Relaxed surfaces of Ni5Pt3 (Immm)

Miller indices refer to the conventional cell with roughly a = 3.6 Å, b = 3.7 Å, c = 14.8 Å. A slab's termination, or an adsorbate's site, needn't be the most stable one. Unless it was free, the lattice is the bulk crystal's, which may come from another functional.

A (114) slab (25 Ni and 15 Pt atoms, net moment 29 μB), relaxed in r2SCAN:
40
Lattice="5.1929 0 0 2.3933 9.0601 0 0 0 22.8197" pbc="T T F"
Ni 1.441 2.321 7.142
Pt 4.025 2.254 7.127
Pt 2.656 4.593 7.144
Ni 2.797 0.028 7.179
Ni 0.211 0.051 7.198
Ni 5.281 4.625 7.162
Ni 3.937 6.933 7.222
Pt 6.512 6.919 7.197
Pt 1.544 0.78 9.248
Ni 4.141 0.789 9.236
Ni 2.789 3.113 9.257
Pt 5.389 3.113 9.282
Ni 1.442 5.436 9.303
Pt 4.034 5.434 9.343
Ni 2.692 7.62 9.272
Ni 5.29 7.65 9.293
Ni 4.04 8.348 11.335
Pt 2.901 1.631 11.41
Ni 5.497 1.631 11.41
Pt 1.557 3.963 11.438
Ni 5.395 6.143 11.375
Ni 2.8 6.179 11.444
Pt 6.638 8.359 11.382
Ni 4.155 3.973 11.485
Pt 0.413 0.148 13.537
Ni 2.906 4.672 13.526
Ni 5.503 4.701 13.548
Pt 4.161 6.888 13.477
Ni 6.753 6.886 13.516
Ni 3.013 0.148 13.563
Ni 1.661 2.473 13.583
Pt 4.258 2.482 13.571
Ni 3.005 3.233 15.641
Ni 5.591 3.21 15.622
Pt 1.683 5.402 15.622
Ni 4.258 5.389 15.597
Ni 4.361 0.94 15.678
Pt 1.777 1.008 15.693
Ni 2.915 7.697 15.657
Pt 5.539 7.728 15.676

A (001) slab (10 Ni and 6 Pt atoms, net moment 11.1 μB), relaxed in r2SCAN with the first 8 atoms held:
16
Lattice="3.5994 0 0 0 3.743 0 0 0 27.1398" pbc="T T F"
Ni 0 0 10.842
Ni 1.8 1.872 10.805
Ni 1.8 0 12.603
Pt 0 1.872 12.6
Pt 0 0 14.537
Ni 1.8 1.872 14.537
Ni 1.8 0 16.471
Pt 0 1.872 16.475
Pt 1.8 1.872 7.13
Ni 0 0 7.194
Pt 1.8 0 9.039
Ni 0 1.872 9.028
Ni 0 0 18.246
Ni 1.8 1.872 18.282
Ni 0 1.872 19.918
Pt 1.8 0 20.004

A (112) slab (25 Ni and 15 Pt atoms, net moment 28.2 μB), relaxed in r2SCAN with the first 16 atoms held:
40
Lattice="5.1929 0 0 -0.1015 7.8671 0 0 0 25.8346" pbc="T T F"
Pt 0.203 5.3 10.79
Ni 2.8 5.3 10.79
Pt 1.552 3.043 11.376
Ni 4.149 3.046 11.377
Ni 0.305 0.922 12.009
Ni 2.901 0.956 12.021
Pt 1.552 6.702 12.654
Ni 4.149 6.699 12.653
Ni 0.305 4.445 13.239
Pt 2.901 4.445 13.239
Ni 1.654 2.191 13.826
Pt 4.25 2.188 13.825
Ni 0.406 0.101 14.47
Ni 3.003 0.066 14.458
Ni 1.654 5.843 15.102
Pt 4.25 5.846 15.103
Ni 0.152 2.574 7.329
Ni 2.744 2.569 7.319
Pt 1.439 0.51 7.774
Ni 4.061 0.526 7.78
Ni 0.086 6.214 8.322
Pt 2.651 6.17 8.338
Ni 1.448 3.992 8.875
Pt 4.052 3.992 8.873
Ni 0.199 1.838 9.571
Ni 2.83 1.81 9.579
Ni 1.461 7.535 10.195
Pt 4.054 7.56 10.233
Pt 0.403 3.581 15.676
Ni 2.997 3.59 15.708
Pt 1.739 1.3 16.232
Ni 4.335 1.316 16.271
Ni 0.424 7.01 16.938
Ni 2.976 7.044 16.939
Pt 1.75 4.915 17.57
Ni 4.342 4.894 17.559
Ni 0.49 2.669 18.13
Pt 3.122 2.715 18.146
Ni 1.828 0.499 18.634
Pt 4.459 0.477 18.636

A (013) slab (40 Ni and 24 Pt atoms, net moment 45.3 μB), relaxed in r2SCAN:
64
Lattice="7.1988 0 0 1.7997 9.3104 0 0 0 26.1634" pbc="T T F"
Ni 7.2 0.026 7.399
Ni 7.197 2.557 7.625
Ni 3.62 2.746 7.608
Ni 7.222 5.336 8.026
Ni 3.596 5.327 8.059
Pt 3.593 7.811 8.332
Pt 7.212 7.804 8.324
Pt 1.925 1.143 8.503
Pt 5.299 1.142 8.511
Pt 1.79 3.819 8.872
Pt 5.44 3.867 8.877
Ni 1.799 6.368 9.369
Ni 5.411 6.371 9.386
Ni 1.808 8.924 9.781
Ni 5.405 8.864 9.769
Ni 7.197 2.214 10.019
Ni 3.598 2.27 10.097
Ni 3.592 4.92 10.435
Ni 7.208 4.942 10.45
Ni 3.611 7.487 10.858
Ni 7.179 7.484 10.868
Pt 1.813 0.711 11.252
Pt 5.387 0.705 11.253
Pt 1.766 3.38 11.571
Pt 5.423 3.37 11.563
Pt 1.798 6.064 11.931
Pt 5.383 6.04 11.951
Ni 1.803 8.596 12.353
Ni 5.397 8.595 12.366
Ni 3.599 1.861 12.745
Ni 7.202 1.828 12.753
Ni 3.596 4.502 13.064
Ni 7.203 4.527 13.099
Ni 3.597 7.2 13.411
Ni 7.2 7.168 13.419
Ni 1.796 0.433 13.81
Ni 5.401 0.434 13.797
Pt 1.801 2.965 14.232
Pt 5.415 2.989 14.212
Pt 1.833 5.649 14.593
Pt 5.375 5.659 14.601
Pt 1.786 8.318 14.912
Pt 5.411 8.323 14.911
Ni 3.62 1.544 15.296
Ni 7.188 1.542 15.305
Ni 3.591 4.087 15.713
Ni 7.206 4.109 15.729
Ni 3.601 6.815 16.145
Ni 7.2 6.758 16.066
Ni 1.792 0.104 16.382
Ni 5.393 0.165 16.395
Ni 1.8 2.661 16.795
Ni 5.387 2.657 16.777
Pt 1.81 5.209 17.292
Pt 5.358 5.162 17.287
Pt 1.674 7.886 17.661
Pt 5.499 7.887 17.653
Pt 3.586 1.225 17.84
Pt 7.205 1.218 17.832
Ni 3.576 3.693 18.138
Ni 7.202 3.701 18.104
Ni 3.601 6.471 18.538
Ni 7.178 6.283 18.555
Ni 3.598 9.003 18.765

A (114) slab with F added as an adsorbate (1 F, 50 Ni and 30 Pt atoms, net moment 57.1 μB), relaxed in r2SCAN with the first 48 atoms held:
81
Lattice="-2.7995 9.0601 0 -10.3857 0 0 0 0 22.8197" pbc="T T F"
Ni -7.589 0.028 5.929
Ni -2.396 0.028 5.929
Ni -10.175 0.051 5.948
Ni -4.982 0.051 5.948
Ni -8.945 2.321 5.892
Pt -6.361 2.254 5.877
Ni -3.752 2.321 5.892
Pt -1.168 2.254 5.877
Ni -10.298 4.625 5.912
Pt -7.729 4.593 5.894
Ni -5.105 4.625 5.912
Pt -2.537 4.593 5.894
Pt -9.066 6.919 5.947
Pt -3.873 6.919 5.947
Ni -11.642 6.933 5.972
Ni -6.449 6.933 5.972
Pt -8.841 0.78 7.998
Ni -6.244 0.789 7.986
Pt -3.648 0.78 7.998
Ni -1.052 0.789 7.986
Pt -10.189 3.113 8.032
Ni -7.596 3.114 8.007
Pt -4.996 3.113 8.032
Ni -2.403 3.114 8.007
Ni -10.289 7.65 8.043
Ni -7.694 7.62 8.022
Ni -5.096 7.65 8.043
Ni -2.501 7.62 8.022
Pt -11.544 5.434 8.093
Ni -8.944 5.436 8.053
Pt -6.351 5.434 8.093
Ni -3.751 5.436 8.053
Ni -10.184 6.143 10.125
Ni -4.991 6.143 10.125
Ni -11.538 8.348 10.085
Ni -6.345 8.348 10.085
Pt -8.94 8.359 10.132
Pt -3.747 8.359 10.132
Ni -10.081 1.631 10.16
Pt -7.485 1.631 10.16
Ni -4.888 1.631 10.16
Pt -2.292 1.631 10.16
Ni -11.424 3.973 10.235
Pt -8.829 3.963 10.188
Ni -6.231 3.973 10.235
Pt -3.636 3.963 10.188
Ni -7.585 6.179 10.194
Ni -2.392 6.179 10.194
Pt -11.42 6.886 12.223
Pt -6.229 6.878 12.22
Pt -4.797 0.149 12.294
Ni -2.189 0.146 12.302
Pt -9.967 0.152 12.27
Ni -7.37 0.152 12.319
Pt -6.129 2.479 12.322
Ni -3.541 2.486 12.348
Pt -0.94 2.479 12.318
Ni -10.079 4.699 12.295
Ni -7.489 4.651 12.293
Ni -4.874 4.683 12.31
Ni -2.287 4.669 12.275
Ni -8.827 6.882 12.258
Ni -3.635 6.88 12.258
Ni -8.723 2.484 12.354
Ni -6.139 5.427 14.332
Ni -0.833 0.936 14.424
Pt -8.649 0.977 14.425
Pt -3.384 0.988 14.417
Ni -10.018 3.211 14.386
Ni -7.406 3.231 14.423
Ni -4.784 3.214 14.408
Ni -2.17 3.231 14.393
Ni -11.324 5.397 14.351
Pt -8.72 5.404 14.37
Pt -3.502 5.401 14.367
Ni -12.666 7.68 14.398
Pt -10.044 7.714 14.426
Ni -7.464 7.678 14.401
Pt -4.839 7.717 14.418
Ni -6.02 0.933 14.472
F -6.084 2.489 15.82

A (114) slab with F added as an adsorbate (1 F, 50 Ni and 30 Pt atoms, net moment 57 μB), relaxed in r2SCAN with the first 48 atoms held:
81
Lattice="-2.7995 9.0601 0 -10.3857 0 0 0 0 22.8197" pbc="T T F"
Ni -7.589 0.028 5.929
Ni -2.396 0.028 5.929
Ni -10.175 0.051 5.948
Ni -4.982 0.051 5.948
Ni -8.945 2.321 5.892
Pt -6.361 2.254 5.877
Ni -3.752 2.321 5.892
Pt -1.168 2.254 5.877
Ni -10.298 4.625 5.912
Pt -7.729 4.593 5.894
Ni -5.105 4.625 5.912
Pt -2.537 4.593 5.894
Pt -9.066 6.919 5.947
Pt -3.873 6.919 5.947
Ni -11.642 6.933 5.972
Ni -6.449 6.933 5.972
Pt -8.841 0.78 7.998
Ni -6.244 0.789 7.986
Pt -3.648 0.78 7.998
Ni -1.052 0.789 7.986
Pt -10.189 3.113 8.032
Ni -7.596 3.114 8.007
Pt -4.996 3.113 8.032
Ni -2.403 3.114 8.007
Ni -10.289 7.65 8.043
Ni -7.694 7.62 8.022
Ni -5.096 7.65 8.043
Ni -2.501 7.62 8.022
Pt -11.544 5.434 8.093
Ni -8.944 5.436 8.053
Pt -6.351 5.434 8.093
Ni -3.751 5.436 8.053
Ni -10.184 6.143 10.125
Ni -4.991 6.143 10.125
Ni -11.538 8.348 10.085
Ni -6.345 8.348 10.085
Pt -8.94 8.359 10.132
Pt -3.747 8.359 10.132
Ni -10.081 1.631 10.16
Pt -7.485 1.631 10.16
Ni -4.888 1.631 10.16
Pt -2.292 1.631 10.16
Ni -11.424 3.973 10.235
Pt -8.829 3.963 10.188
Ni -6.231 3.973 10.235
Pt -3.636 3.963 10.188
Ni -7.585 6.179 10.194
Ni -2.392 6.179 10.194
Pt -11.423 6.885 12.225
Ni -7.371 0.148 12.307
Ni -2.181 0.142 12.302
Pt -9.972 0.15 12.278
Pt -4.77 0.15 12.27
Pt -6.121 2.5 12.339
Pt -0.941 2.481 12.314
Ni -10.078 4.698 12.29
Ni -7.482 4.659 12.269
Ni -4.885 4.688 12.295
Ni -2.292 4.667 12.273
Ni -8.824 6.884 12.256
Pt -6.225 6.856 12.252
Ni -3.639 6.872 12.252
Ni -8.715 2.487 12.36
Ni -3.546 2.49 12.362
Pt -8.763 5.424 14.346
Ni -6.016 0.878 14.404
Ni -0.832 0.935 14.419
Pt -8.624 0.992 14.439
Pt -3.405 0.99 14.435
Ni -10.016 3.21 14.374
Ni -7.458 3.217 14.402
Ni -4.725 3.189 14.405
Ni -2.174 3.222 14.389
Ni -11.323 5.386 14.355
Ni -6.143 5.443 14.376
Pt -3.458 5.434 14.355
Ni -12.667 7.716 14.41
Pt -10.058 7.734 14.432
Ni -7.484 7.702 14.406
Pt -4.842 7.728 14.42
F -6.097 3.931 15.724
